Relaxed surfaces of Ba2Sb (I4/mmm)

Miller indices refer to the conventional cell with roughly a = 5.8 Å, c = 16.7 Å. A slab's termination, or an adsorbate's site, needn't be the most stable one. Unless it was free, the lattice is the bulk crystal's, which may come from another functional.

A (101) slab (16 Ba and 8 Sb atoms, net moment 1.7 μB), relaxed in r2SCAN+rVV10 with the first 10 atoms held:
24
Lattice="5.7684 0 0 0 17.7881 0 0 0 26.7134" pbc="T T F"
Sb 0 2.097 11.347
Sb 2.884 10.991 11.347
Ba 2.884 3.979 11.993
Ba 0 12.873 11.993
Ba 2.884 7.959 13.357
Ba 0 16.853 13.357
Ba 0 3.044 14.721
Ba 2.884 11.938 14.721
Sb 2.884 4.927 15.366
Sb 0 13.821 15.366
Ba 0 0.633 8.117
Ba 0 4.906 9.071
Ba 2.884 13.807 9.184
Sb 2.884 6.697 9.936
Sb 0 15.569 9.895
Ba 0 8.864 10.48
Ba 2.884 17.706 10.838
Ba 0 7.105 15.876
Ba 2.884 15.947 16.234
Sb 0 0.327 16.778
Sb 2.884 9.243 16.818
Ba 0 11.005 17.529
Ba 2.884 2.118 17.642
Ba 2.884 6.391 18.596

A (101) slab (8 Ba and 4 Sb atoms, net moment 0.8 μB), relaxed in r2SCAN+rVV10 with the first 5 atoms held:
12
Lattice="5.7684 0 0 -2.8842 8.8941 0 0 0 25.3493" pbc="T T F"
Ba 2.884 0 10.628
Sb 0 2.097 11.347
Ba 2.884 3.979 11.993
Ba 2.884 7.959 13.357
Ba 0 3.044 14.721
Ba 0 0.641 8.066
Ba 0 4.969 9.007
Sb 2.884 6.722 9.938
Sb 2.884 4.913 15.454
Ba 0 7.038 16.318
Sb 0 0.364 16.878
Ba 2.884 2.16 17.55

A (103) slab (24 Ba and 12 Sb atoms, net moment 1.3 μB), relaxed in r2SCAN+rVV10:
36
Lattice="11.5369 0 0 -2.8842 12.0687 0 0 0 27.864" pbc="T T F"
Ba 8.634 0.189 8.203
Ba -0.018 5.118 8.849
Ba 5.782 5.1 8.842
Sb -0.139 1.636 9.463
Sb 5.893 1.615 9.504
Ba 9.028 10.003 9.894
Ba 2.546 9.938 9.981
Sb 8.649 6.422 10.246
Sb 2.886 6.283 10.289
Ba 2.883 2.727 10.802
Ba 8.644 3.073 11.13
Ba 5.773 8.028 11.818
Ba -0.006 7.751 12.074
Ba -0.041 0.916 12.907
Ba 5.801 0.853 12.974
Sb 8.657 9.509 13.375
Sb 2.886 9.458 13.509
Ba 2.884 5.865 13.932
Ba 8.653 5.865 13.932
Sb 2.883 2.272 14.355
Sb 8.648 2.222 14.489
Ba -0.032 10.877 14.89
Ba 5.81 10.814 14.957
Ba 5.775 3.98 15.79
Ba -0.005 3.702 16.046
Ba 8.662 8.658 16.734
Ba 2.885 9.003 17.062
Sb 8.656 5.308 17.618
Sb 2.882 5.447 17.575
Ba 3.223 1.792 17.883
Ba 8.277 1.727 17.97
Sb -0.124 10.116 18.36
Sb 5.908 10.095 18.401
Ba -0.014 6.63 19.022
Ba 5.787 6.613 19.015
Ba 8.671 11.542 19.661

A (102) slab (20 Ba and 10 Sb atoms, net moment 2.6 μB), relaxed in r2SCAN+rVV10 with the first 10 atoms held:
30
Lattice="5.7684 0 0 0 20.402 0 0 0 27.694" pbc="T T F"
Ba 0 2.046 12.658
Ba 2.884 7.147 12.658
Ba 0 12.247 12.658
Ba 2.884 17.348 12.658
Sb 0 8.788 13.783
Sb 2.884 3.874 13.911
Ba 2.884 0.415 15.036
Ba 0 5.516 15.036
Ba 2.884 10.616 15.036
Ba 0 15.717 15.036
Ba 2.884 10.302 7.905
Ba 0 14.985 7.975
Sb 0 11.783 9.121
Sb 2.884 7.106 9.178
Ba 0 19.124 9.996
Ba 2.884 3.785 10.186
Ba 0 8.418 10.264
Ba 2.884 13.726 10.482
Sb 2.884 0.218 11.333
Sb 0 15.766 11.396
Sb 0 12.505 16.345
Sb 2.884 17.24 16.292
Ba 2.884 3.979 17.318
Ba 0 9.13 17.334
Ba 2.884 13.945 17.58
Ba 0 19.134 17.622
Sb 2.884 0.803 18.699
Sb 0 5.629 18.671
Ba 0 2.332 19.82
Ba 2.884 7.22 19.841

A (100) slab (16 Ba and 8 Sb atoms, net moment 2 μB), relaxed in r2SCAN+rVV10:
24
Lattice="5.7684 0 0 0 16.8268 0 0 0 24.4527" pbc="T T F"
Ba 2.884 0 7.732
Ba 2.884 4.176 7.726
Ba 2.884 12.651 7.726
Sb 0 2.271 7.994
Ba 2.884 8.413 8.022
Sb 0 14.555 7.994
Sb 2.884 6.189 10.7
Sb 2.884 10.638 10.7
Ba 0 0 10.773
Ba 0 4.21 10.808
Ba 0 8.413 10.834
Ba 0 12.617 10.808
Ba 2.884 0 13.619
Ba 2.884 4.204 13.644
Ba 2.884 12.623 13.644
Ba 2.884 8.413 13.679
Sb 0 2.224 13.753
Sb 0 14.602 13.753
Ba 0 0 16.431
Sb 2.884 6.142 16.459
Sb 2.884 10.685 16.459
Ba 0 4.237 16.727
Ba 0 8.413 16.72
Ba 0 12.59 16.727
